Relaxed crystal structures

Sr3Co2O6 (R-3c), relaxed in r2SCAN+rVV10:
{"group": "R-3c", "cell": {"a": 9.491, "c": 10.534}, "sites": [["Sr", "18e", 0.369, 0, 0.25], ["Co", "6a", 0, 0, 0.25], ["Co", "6b", 0, 0, 0], ["O", "36f", 0.0218, 0.1676, 0.3864]]}

Sr3Fe2O5 (Immm), relaxed in r2SCAN+rVV10:
{"group": "Immm", "cell": {"a": 3.503, "b": 3.928, "c": 20.746}, "sites": [["Sr", "2a", 0, 0, 0], ["Sr", "4i", 0, 0, 0.1871], ["Fe", "4i", 0, 0, 0.4039], ["O", "2c", 0.5, 0.5, 0], ["O", "4i", 0, 0, 0.3078], ["O", "4j", 0.5, 0, 0.0952]]}

Sr2Fe2O5 (Pbam), relaxed in r2SCAN+rVV10:
{"group": "Pbam", "cell": {"a": 5.561, "b": 10.912, "c": 3.762}, "sites": [["Sr", "4g", 0.2185, 0.1288, 0], ["Fe", "4h", 0.2477, 0.3703, 0.5], ["O", "2b", 0, 0, 0.5], ["O", "4g", 0.1908, 0.4003, 0], ["O", "4h", 0.0414, 0.7358, 0.5]]}

Sr2Ga2O5 (Pbam), relaxed in r2SCAN+rVV10:
{"group": "Pbam", "cell": {"a": 5.604, "b": 11.038, "c": 3.665}, "sites": [["Sr", "4g", 0.2276, 0.1287, 0], ["Ga", "4h", 0.2595, 0.3681, 0.5], ["O", "2b", 0, 0, 0.5], ["O", "4g", 0.1878, 0.4037, 0], ["O", "4h", 0.0242, 0.7391, 0.5]]}
